Relaxed structures: Pm-3m SrTl(111) on I-42d SiO2(101)

3 cells of SrTl(111) on 4 of SiO2(101), with [11-2] along [010]; the film is strained by +2.6% and −1.1% in the plane and −0.1% along its normal. The learned potential PET-MAD placed the film on the substrate, for up to three pairs of terminations. DFT then relaxed up to 6 Å on each side of the interface, with the rest of the substrate held and the rest of the film rigid, and the same atoms of each slab alone.

The interface (80 O, 40 Si, 15 Sr and 15 Tl atoms), relaxed in r2SCAN+rVV10:
150
Lattice="-9.7713 0 0 -4.8856 -8.7825 0 0 0 44.8" pbc="T T F"
O -11.681 -6.268 6.644
O -6.796 -6.268 6.644
Si -12.254 -6.561 8.036
Si -7.369 -6.561 8.036
O -13.494 -7.641 8.213
O -8.608 -7.641 8.213
O -11.11 -3.245 8.245
O -6.225 -3.245 8.245
Si -10.04 -2.191 8.699
Si -5.154 -2.191 8.699
O -5.521 -0.689 8.734
O -0.635 -0.689 8.734
O -8.03 -5.207 8.821
O -3.144 -5.207 8.821
O -8.594 -2.635 9.071
O -3.708 -2.635 9.071
Si -9.822 -7.939 9.192
Si -4.936 -7.939 9.192
O -11.121 -7.025 9.182
O -6.236 -7.025 9.182
Si -7.444 -3.815 9.211
Si -2.558 -3.815 9.211
O -14.155 -8.125 10.704
O -9.269 -8.125 10.704
O -11.702 -3.647 10.69
O -6.816 -3.647 10.69
Si -9.771 -8.154 12.237
Si -4.886 -8.154 12.237
Si -7.329 -3.762 12.237
Si -2.443 -3.762 12.237
O -8.55 -4.814 12.307
O -3.664 -4.814 12.307
O -6.107 -0.422 12.307
O -1.221 -0.422 12.307
O -10.299 -6.716 12.745
O -5.413 -6.716 12.745
O -7.856 -2.325 12.745
O -2.97 -2.325 12.745
O -13.435 -8.618 13.183
O -8.55 -8.618 13.183
O -10.993 -4.227 13.183
O -6.107 -4.227 13.183
Si -9.771 -5.279 13.252
Si -4.886 -5.279 13.252
Si -7.329 -0.887 13.252
Si -2.443 -0.887 13.252
O -9.244 -5.357 14.775
O -4.359 -5.357 14.775
O -6.801 -0.966 14.775
O -1.916 -0.966 14.775
Si -9.771 -5.436 16.297
Si -4.886 -5.436 16.297
Si -7.328 -1.044 16.297
Si -2.443 -1.044 16.297
O -10.993 -6.487 16.367
O -6.107 -6.487 16.367
O -8.55 -2.096 16.367
O -3.664 -2.096 16.367
O -12.741 -8.389 16.805
O -7.856 -8.389 16.805
O -10.299 -3.998 16.805
O -5.413 -3.998 16.805
O -8.55 -5.901 17.243
O -3.664 -5.901 17.243
O -6.107 -1.509 17.243
O -1.221 -1.509 17.243
Si -12.214 -6.952 17.312
Si -7.329 -6.952 17.312
Si -9.771 -2.561 17.312
Si -4.886 -2.561 17.312
O -11.687 -7.03 18.835
O -6.801 -7.03 18.835
O -9.244 -2.639 18.835
O -4.359 -2.639 18.835
O -13.435 -8.16 20.427
O -8.55 -8.16 20.427
Si -12.214 -7.109 20.357
Si -7.329 -7.109 20.357
O -10.993 -3.769 20.427
O -6.107 -3.769 20.427
Si -9.771 -2.718 20.357
Si -4.886 -2.718 20.357
O -12.741 -5.672 20.865
O -7.856 -5.672 20.865
O -10.298 -1.28 20.865
O -5.413 -1.28 20.865
O -10.991 -7.572 21.305
O -6.106 -7.574 21.305
O -8.553 -3.177 21.296
O -3.662 -3.182 21.302
Si -9.772 -8.626 21.367
Si -4.881 -8.629 21.389
Si -7.335 -4.223 21.357
Si -2.443 -4.239 21.373
O -14.13 -8.721 22.911
O -9.223 -8.71 22.88
O -11.722 -4.387 22.906
O -6.81 -4.2 22.885
O -8.917 -5.071 24.186
O -3.939 -5.428 24.321
Si -7.463 -4.363 24.34
Si -2.631 -4.476 24.367
Si -4.761 -0.051 24.421
O -1.094 -1.257 24.51
Si -9.686 -0.15 24.459
O -5.977 -1.077 24.616
O -3.024 -3.01 24.889
O -10.018 -7.371 25.036
O -5.345 -7.542 25.077
O -6.479 -5.29 25.232
O -7.593 -3.03 25.243
O -8.415 -0.563 25.345
O -3.474 -0.494 25.322
Si -5.003 -5.999 25.424
Si -9.796 -5.777 25.361
O -11.316 -5.143 25.413
Si -2.3 -1.682 25.562
Si -7.134 -1.492 25.741
O -9.08 -5.667 26.779
O -4.582 -5.646 26.915
Sr -8.614 -7.951 27.43
Sr -6.892 -4.434 27.614
Sr -12.225 -5.601 28.013
Tl -1.447 -2.172 28.071
Tl -6.28 -1.057 28.327
Tl -6.32 -8.325 29.604
Tl -4.066 -2.854 29.856
Tl -13.159 -8.449 30.141
Tl -8.538 -5.73 30.282
Sr -10.312 -2.843 31.081
Sr -9.989 -8.715 31.218
Sr -5.16 -5.736 31.37
Tl -6.936 -2.815 31.74
Tl -11.611 -5.896 32.231
Tl -6.873 -8.646 32.611
Sr -13.37 -8.673 33.604
Sr -8.484 -5.745 33.604
Sr -3.599 -2.818 33.604
Tl -10.111 -8.671 34.776
Tl -5.226 -5.744 34.776
Tl -10.111 -2.816 34.776
Sr -6.824 -8.67 35.918
Sr -11.71 -5.742 35.918
Sr -6.824 -2.815 35.918
Tl -13.309 -8.669 37.123
Tl -8.424 -5.741 37.123
Tl -3.538 -2.814 37.123
Sr -10.055 -8.669 38.196
Sr -5.169 -5.742 38.196
Sr -10.055 -2.814 38.196

The strained slab of Pm-3m SrTl(111) alone (15 Sr and 15 Tl atoms), relaxed in r2SCAN+rVV10:
30
Lattice="-9.7713 0 0 -4.8856 -8.7825 0 0 0 24" pbc="T T F"
Sr -6.297 -7.312 6.588
Tl -3.956 -1.044 6.778
Tl -10.691 -2.084 7.096
Sr -11.81 -5.574 7.938
Sr -7.007 -2.769 7.904
Tl -13.558 -8.589 8.788
Tl -8.513 -5.798 9.078
Tl -2.189 -0.056 9.231
Tl -3.781 -2.951 9.309
Sr -10.271 -8.63 10.352
Sr -5.301 -5.811 10.415
Sr -10.128 -2.826 10.456
Tl -6.853 -2.819 11.482
Tl -11.772 -5.707 11.562
Tl -6.918 -8.662 12.06
Sr -13.391 -8.648 12.812
Sr -8.506 -5.72 12.812
Sr -3.62 -2.793 12.812
Tl -10.133 -8.646 13.984
Tl -5.247 -5.718 13.984
Tl -10.133 -2.791 13.984
Sr -6.845 -8.645 15.126
Sr -11.731 -5.717 15.126
Sr -6.845 -2.79 15.126
Tl -13.331 -8.643 16.331
Tl -8.445 -5.716 16.331
Tl -3.559 -2.789 16.331
Sr -10.076 -8.644 17.404
Sr -5.191 -5.716 17.404
Sr -10.076 -2.789 17.404

The interface (80 O, 40 Si, 15 Sr and 15 Tl atoms), relaxed in r2SCAN+rVV10:
150
Lattice="-9.7713 0 0 -4.8856 -8.7825 0 0 0 44.8" pbc="T T F"
O -11.681 -6.268 7.01
O -6.796 -6.268 7.01
Si -12.254 -6.561 8.403
Si -7.369 -6.561 8.403
O -13.494 -7.641 8.58
O -8.608 -7.641 8.58
O -11.11 -3.245 8.612
O -6.225 -3.245 8.612
Si -10.04 -2.191 9.065
Si -5.154 -2.191 9.065
O -5.521 -0.689 9.1
O -0.635 -0.689 9.1
O -8.03 -5.207 9.188
O -3.144 -5.207 9.188
O -8.594 -2.635 9.437
O -3.708 -2.635 9.437
O -11.121 -7.025 9.549
O -6.236 -7.025 9.549
Si -9.822 -7.939 9.559
Si -4.936 -7.939 9.559
Si -7.444 -3.815 9.577
Si -2.558 -3.815 9.577
O -14.155 -8.125 11.07
O -9.269 -8.125 11.07
O -11.702 -3.647 11.057
O -6.816 -3.647 11.057
Si -9.771 -8.154 12.604
Si -4.886 -8.154 12.604
Si -7.329 -3.762 12.604
Si -2.443 -3.762 12.604
O -8.55 -4.814 12.673
O -3.664 -4.814 12.673
O -6.107 -0.422 12.673
O -1.221 -0.422 12.673
O -10.299 -6.716 13.111
O -5.413 -6.716 13.111
O -7.856 -2.325 13.111
O -2.97 -2.325 13.111
O -13.435 -8.618 13.55
O -8.55 -8.618 13.55
O -10.993 -4.227 13.55
O -6.107 -4.227 13.55
Si -9.771 -5.279 13.619
Si -4.886 -5.279 13.619
Si -7.329 -0.887 13.619
Si -2.443 -0.887 13.619
O -9.244 -5.357 15.142
O -4.359 -5.357 15.142
O -6.801 -0.966 15.142
O -1.916 -0.966 15.142
O -10.993 -6.487 16.733
O -6.107 -6.487 16.733
Si -9.771 -5.436 16.664
Si -4.886 -5.436 16.664
O -8.55 -2.096 16.733
O -3.664 -2.096 16.733
Si -7.328 -1.044 16.664
Si -2.443 -1.044 16.664
O -12.741 -8.389 17.171
O -7.856 -8.389 17.171
O -10.299 -3.998 17.171
O -5.413 -3.998 17.171
O -8.55 -5.901 17.61
O -3.664 -5.901 17.61
O -6.107 -1.509 17.61
O -1.221 -1.509 17.61
Si -12.214 -6.952 17.679
Si -7.329 -6.952 17.679
Si -9.771 -2.561 17.679
Si -4.886 -2.561 17.679
O -11.687 -7.03 19.201
O -6.801 -7.03 19.201
O -9.244 -2.639 19.201
O -4.359 -2.639 19.201
Si -12.214 -7.109 20.724
Si -7.329 -7.109 20.724
Si -9.771 -2.718 20.724
Si -4.886 -2.718 20.724
O -13.435 -8.16 20.793
O -8.55 -8.16 20.793
O -10.993 -3.769 20.793
O -6.107 -3.769 20.793
O -12.741 -5.672 21.231
O -7.856 -5.672 21.231
O -10.298 -1.28 21.231
O -5.413 -1.28 21.231
Si -4.875 -8.623 21.741
O -10.983 -7.569 21.669
O -6.106 -7.576 21.677
Si -7.338 -4.234 21.722
Si -2.444 -4.227 21.749
O -8.549 -3.175 21.667
O -3.669 -3.186 21.665
Si -9.77 -8.636 21.75
O -13.983 -8.639 23.212
O -6.881 -4.383 23.262
O -11.707 -4.221 23.286
O -4.384 -0.055 23.266
Si -7.507 -4.617 24.716
Si -14.324 -8.562 24.779
O -8.781 -5.622 24.772
Si -4.931 -0.324 24.771
Si -2.296 -4.111 24.857
O -6.07 -1.471 24.853
O -1.202 -0.229 24.911
O -3.893 -4.42 25.1
O -10.505 -7.693 25.229
O -4.316 -7.034 25.345
O -7.918 -3.247 25.465
O -2.008 -2.674 25.538
O -11.262 -5.278 25.648
O -6.348 -5.323 25.634
O -3.672 -0.719 25.701
O -8.399 -0.64 25.673
Si -9.945 -6.25 25.757
Si -4.758 -5.557 25.898
Si -7.219 -1.815 26.041
Si -2.069 -1.018 26.071
O -9.472 -6.441 27.262
Sr -12.626 -7.615 27.482
O -4.428 -5.434 27.46
Sr -3.546 -2.996 27.756
Sr -7.696 -4.969 27.898
Tl -6.243 -8.445 28.603
Tl -6.463 -1.858 28.66
Tl -11.102 -4.974 29.329
Sr -9.423 -7.981 29.458
Sr -4.782 -5.561 29.988
Sr -9.503 -2.164 29.972
Tl -12.591 -8.111 31.054
Tl -2.901 -2.356 31.077
Tl -8.163 -5.325 31.221
Sr -6.252 -2.364 31.986
Sr -6.388 -8.235 32.222
Sr -11.278 -5.297 32.53
Tl -9.642 -8.228 33.362
Tl -4.756 -5.301 33.362
Tl -9.642 -2.373 33.362
Sr -12.905 -8.225 34.502
Sr -8.02 -5.298 34.502
Sr -3.134 -2.37 34.502
Tl -6.399 -8.227 36.041
Tl -11.284 -5.3 36.041
Tl -6.399 -2.372 36.041
Sr -9.691 -8.228 36.999
Sr -4.806 -5.301 36.999
Sr -9.691 -2.373 36.999
Tl -13.023 -8.232 37.798
Tl -8.138 -5.305 37.798
Tl -3.252 -2.377 37.798

The strained slab of Pm-3m SrTl(111) alone (15 Sr and 15 Tl atoms), relaxed in r2SCAN+rVV10:
30
Lattice="-9.7713 0 0 -4.8856 -8.7825 0 0 0 24" pbc="T T F"
Sr -12.815 -8.219 6.919
Sr -7.93 -5.291 6.919
Sr -3.044 -2.364 6.919
Tl -6.299 -8.219 8.002
Tl -11.184 -5.291 8.002
Tl -6.299 -2.364 8.002
Sr -9.582 -8.22 9.2
Sr -4.696 -5.293 9.2
Sr -9.582 -2.365 9.2
Tl -12.864 -8.22 10.335
Tl -7.979 -5.293 10.335
Tl -3.093 -2.365 10.335
Sr -6.355 -8.222 11.556
Sr -11.24 -5.295 11.556
Sr -6.355 -2.367 11.556
Tl -9.624 -8.223 12.645
Tl -4.738 -5.295 12.645
Tl -9.624 -2.368 12.645
Sr -12.887 -8.22 13.786
Sr -8.002 -5.293 13.786
Sr -3.116 -2.365 13.786
Tl -6.381 -8.222 15.324
Tl -11.266 -5.295 15.324
Tl -6.381 -2.367 15.324
Sr -9.673 -8.223 16.283
Sr -4.788 -5.296 16.283
Sr -9.673 -2.368 16.283
Tl -13.006 -8.227 17.081
Tl -8.12 -5.3 17.081
Tl -3.234 -2.372 17.081

The interface (80 O, 40 Si, 15 Sr and 15 Tl atoms), relaxed in r2SCAN+rVV10:
150
Lattice="-9.7713 0 0 -4.8856 -8.7825 0 0 0 46.08" pbc="T T F"
O -11.186 -6.912 6.816
O -6.301 -6.912 6.816
O -13.116 -8.431 8.122
O -8.231 -8.431 8.122
Si -11.742 -7.487 8.106
Si -6.856 -7.487 8.106
O -10.787 -8.549 8.992
O -5.902 -8.549 8.992
Si -9.269 -0.113 9.188
Si -4.384 -0.113 9.188
O -12.073 -6.427 9.37
O -7.187 -6.427 9.37
O -9.212 -1.653 9.704
O -4.326 -1.653 9.704
O -13.737 -7.892 10.796
O -8.851 -7.892 10.796
Si -12.432 -6.692 10.874
Si -7.546 -6.692 10.874
O -11.154 -3.329 10.883
O -6.268 -3.329 10.883
Si -9.93 -2.277 11.034
Si -5.045 -2.277 11.034
O -7.988 -5.331 11.602
O -3.102 -5.331 11.602
O -11.267 -7.281 11.826
O -6.382 -7.281 11.826
O -5.635 -0.977 11.817
O -0.749 -0.977 11.817
Si -7.426 -3.828 11.92
Si -2.541 -3.828 11.92
O -8.729 -2.899 11.893
O -3.843 -2.899 11.893
Si -10.017 -8.254 12.006
Si -5.131 -8.254 12.006
O -14.13 -8.075 13.401
O -9.244 -8.075 13.401
O -11.687 -3.684 13.401
O -6.801 -3.684 13.401
Si -9.771 -8.154 14.924
Si -4.886 -8.154 14.924
Si -7.329 -3.762 14.924
Si -2.443 -3.762 14.924
O -8.55 -4.814 14.993
O -3.664 -4.814 14.993
O -6.107 -0.422 14.993
O -1.221 -0.422 14.993
O -10.299 -6.716 15.431
O -5.413 -6.716 15.431
O -7.856 -2.325 15.431
O -2.97 -2.325 15.431
O -13.435 -8.618 15.869
O -8.55 -8.618 15.869
Si -9.771 -5.279 15.939
Si -4.886 -5.279 15.939
O -10.993 -4.227 15.869
O -6.107 -4.227 15.869
Si -7.329 -0.887 15.939
Si -2.443 -0.887 15.939
O -9.244 -5.357 17.461
O -4.359 -5.357 17.461
O -6.801 -0.966 17.461
O -1.916 -0.966 17.461
Si -9.771 -5.436 18.984
Si -4.886 -5.436 18.984
Si -7.328 -1.044 18.984
Si -2.443 -1.044 18.984
O -10.993 -6.487 19.053
O -6.107 -6.487 19.053
O -8.55 -2.096 19.053
O -3.664 -2.096 19.053
O -12.741 -8.389 19.491
O -7.856 -8.389 19.491
O -10.299 -3.998 19.491
O -5.413 -3.998 19.491
O -8.55 -5.901 19.929
O -3.664 -5.901 19.929
O -6.107 -1.509 19.929
O -1.221 -1.509 19.929
Si -12.214 -6.952 19.999
Si -7.329 -6.952 19.999
Si -9.771 -2.561 19.999
Si -4.886 -2.561 19.999
O -11.687 -7.03 21.521
O -6.801 -7.03 21.521
O -9.244 -2.639 21.521
O -4.359 -2.639 21.521
Si -7.332 -7.163 23.046
O -6.146 -3.823 23.014
Si -4.938 -2.753 23.022
O -13.392 -8.144 23.058
Si -12.155 -7.109 23.06
Si -9.739 -2.703 23.071
O -8.513 -8.256 23.18
O -11.016 -3.687 23.164
O -7.891 -5.735 23.544
O -5.478 -1.318 23.519
O -12.664 -5.675 23.602
O -10.167 -1.266 23.669
O -6.068 -7.579 23.943
O -10.938 -7.6 23.995
Si -7.321 -4.301 24.023
O -8.53 -3.242 23.981
O -3.735 -3.221 23.978
Si -9.769 -8.713 24.106
Si -4.802 -8.563 24.071
Si -2.462 -4.197 24.095
O -6.726 -4.359 25.509
O -13.994 -8.428 25.576
O -4.42 -0.136 25.627
O -11.799 -4.181 25.655
O -5.657 -6.511 26.62
Si -4.284 -7.348 26.788
O -12.767 -6.311 26.776
Si -6.54 -5.141 26.923
Si -12.194 -4.78 27.127
Si -4.376 -0.439 27.226
O -7.932 -5.657 27.562
O -4.016 -1.939 27.628
O -10.351 -8.444 28.071
O -13.946 -8.07 28.205
Tl -7.43 -7.812 28.553
Tl -5.014 -3.999 28.729
Sr -11.925 -7.272 29.21
Tl -9.06 -1.356 29.179
Sr -2.503 -2.344 29.4
Sr -8.311 -4.556 29.561
Tl -6.23 -1.919 31.081
Tl -6.05 -7.82 31.247
Tl -11.011 -4.831 31.438
Sr -4.647 -4.731 32.125
Sr -9.321 -7.741 32.289
Sr -9.384 -1.729 32.443
Tl -2.931 -1.891 33.145
Tl -12.611 -7.553 33.163
Tl -7.878 -4.705 33.244
Sr -6.168 -7.659 34.644
Sr -11.054 -4.732 34.644
Sr -6.168 -1.804 34.644
Tl -9.427 -7.661 35.815
Tl -4.541 -4.734 35.815
Tl -9.427 -1.806 35.815
Sr -12.714 -7.662 36.957
Sr -7.828 -4.735 36.957
Sr -2.943 -1.807 36.957
Tl -6.229 -7.663 38.162
Tl -11.114 -4.736 38.162
Tl -6.229 -1.808 38.162
Sr -9.483 -7.663 39.235
Sr -4.597 -4.736 39.235
Sr -9.483 -1.808 39.235
